Relaxed crystal structures

PdZn5 (P-62m), relaxed in r2SCAN:
{"group": "P-62m", "cell": {"a": 4.742, "c": 4.289}, "sites": [["Pd", "1a", 0, 0, 0], ["Zn", "2c", "1/3", "2/3", 0], ["Zn", "3g", 0.3347, 0, 0.5]]}

Pd3Zn4 (Immm), relaxed in r2SCAN:
{"group": "Immm", "cell": {"a": 2.901, "b": 3.314, "c": 20.262}, "sites": [["Pd", "2a", 0, 0, 0], ["Pd", "4i", 0, 0, 0.1444], ["Zn", "4i", 0, 0, 0.2851], ["Zn", "4i", 0, 0, 0.4281]]}

PdZn (Cmmm), relaxed in r2SCAN:
{"group": "Cmmm", "cell": {"a": 21.578, "b": 3.089, "c": 4.196}, "sites": [["Pd", "2a", 0, 0, 0], ["Pd", "4h", 0.0979, 0, 0.5], ["Pd", "4g", 0.1945, 0, 0], ["Zn", "2c", 0.5, 0, 0.5], ["Zn", "4g", 0.4011, 0, 0], ["Zn", "4h", 0.2998, 0, 0.5]]}

Pd6Zn5 (I4/mmm), relaxed in r2SCAN:
{"group": "I4/mmm", "cell": {"a": 2.905, "c": 36.507}, "sites": [["Pd", "4e", 0, 0, 0.2765], ["Pd", "4e", 0, 0, 0.3644], ["Pd", "4e", 0, 0, 0.4546], ["Zn", "2a", 0, 0, 0], ["Zn", "4e", 0, 0, 0.0907], ["Zn", "4e", 0, 0, 0.1811]]}

Pd3Zn2 (Cmmm), relaxed in r2SCAN:
{"group": "Cmmm", "cell": {"a": 20.627, "b": 4.155, "c": 3.312}, "sites": [["Pd", "2a", 0, 0, 0], ["Pd", "2c", 0.5, 0, 0.5], ["Pd", "4g", 0.2003, 0, 0], ["Pd", "4g", 0.3943, 0, 0], ["Zn", "4h", 0.0963, 0, 0.5], ["Zn", "4h", 0.2985, 0, 0.5]]}

Pd9Zn10 (Immm), relaxed in r2SCAN:
{"group": "Immm", "cell": {"a": 2.889, "b": 3.335, "c": 54.899}, "sites": [["Pd", "2a", 0, 0, 0], ["Pd", "4i", 0, 0, 0.0526], ["Pd", "4i", 0, 0, 0.1052], ["Pd", "4i", 0, 0, 0.158], ["Pd", "4i", 0, 0, 0.2111], ["Zn", "4i", 0, 0, 0.263], ["Zn", "4i", 0, 0, 0.3155], ["Zn", "4i", 0, 0, 0.3683], ["Zn", "4i", 0, 0, 0.421], ["Zn", "4i", 0, 0, 0.4737]]}

Pd7Zn8 (Immm), relaxed in r2SCAN:
{"group": "Immm", "cell": {"a": 2.893, "b": 3.327, "c": 43.376}, "sites": [["Pd", "2a", 0, 0, 0], ["Pd", "4i", 0, 0, 0.0667], ["Pd", "4i", 0, 0, 0.1334], ["Pd", "4i", 0, 0, 0.2008], ["Zn", "4i", 0, 0, 0.2664], ["Zn", "4i", 0, 0, 0.3329], ["Zn", "4i", 0, 0, 0.3998], ["Zn", "4i", 0, 0, 0.4666]]}

Pd8Zn9 (Immm), relaxed in r2SCAN:
{"group": "Immm", "cell": {"a": 2.89, "b": 3.336, "c": 49.073}, "sites": [["Zn", "2a", 0, 0, 0], ["Zn", "4i", 0, 0, 0.0589], ["Zn", "4i", 0, 0, 0.1178], ["Zn", "4i", 0, 0, 0.1769], ["Zn", "4i", 0, 0, 0.2356], ["Pd", "4i", 0, 0, 0.2934], ["Pd", "4i", 0, 0, 0.3528], ["Pd", "4i", 0, 0, 0.4117], ["Pd", "4i", 0, 0, 0.4706]]}

Pd2Zn (I4/mmm), relaxed in LDA:
{"group": "I4/mmm", "cell": {"a": 2.833, "c": 10.119}, "sites": [["Zn", "2a", 0, 0, 0], ["Pd", "4e", 0, 0, 0.3437]]}

Pd7Zn3 (P4/mmm), relaxed in LDA:
{"group": "P4/mmm", "cell": {"a": 2.814, "c": 17.176}, "sites": [["Pd", "1a", 0, 0, 0], ["Pd", "2h", 0.5, 0.5, 0.1095], ["Zn", "2g", 0, 0, 0.2022], ["Pd", "2h", 0.5, 0.5, 0.2956], ["Pd", "2g", 0, 0, 0.4068], ["Zn", "1d", 0.5, 0.5, 0.5]]}

Pd3Zn (P4/mmm), relaxed in LDA:
{"group": "P4/mmm", "cell": {"a": 2.775, "c": 7.113}, "sites": [["Zn", "1a", 0, 0, 0], ["Pd", "2h", 0.5, 0.5, 0.2307], ["Pd", "1b", 0, 0, 0.5]]}

Pd5Zn2 (I4/mmm), relaxed in LDA:
{"group": "I4/mmm", "cell": {"a": 2.805, "c": 24.242}, "sites": [["Pd", "2a", 0, 0, 0], ["Zn", "4e", 0, 0, 0.1439], ["Pd", "4e", 0, 0, 0.2895], ["Pd", "4e", 0, 0, 0.4221]]}

Pd8Zn7 (Immm), relaxed in r2SCAN:
{"group": "Immm", "cell": {"a": 2.912, "b": 3.217, "c": 44.843}, "sites": [["Zn", "2a", 0, 0, 0], ["Zn", "4i", 0, 0, 0.0659], ["Zn", "4i", 0, 0, 0.1321], ["Zn", "4i", 0, 0, 0.1993], ["Pd", "4i", 0, 0, 0.2701], ["Pd", "4i", 0, 0, 0.3354], ["Pd", "4i", 0, 0, 0.4013], ["Pd", "4i", 0, 0, 0.4671]]}

Pd6Zn7 (Immm), relaxed in r2SCAN:
{"group": "Immm", "cell": {"a": 2.89, "b": 3.328, "c": 37.629}, "sites": [["Zn", "2a", 0, 0, 0], ["Zn", "4i", 0, 0, 0.0771], ["Zn", "4i", 0, 0, 0.1543], ["Zn", "4i", 0, 0, 0.2311], ["Pd", "4i", 0, 0, 0.3068], ["Pd", "4i", 0, 0, 0.3845], ["Pd", "4i", 0, 0, 0.4615]]}
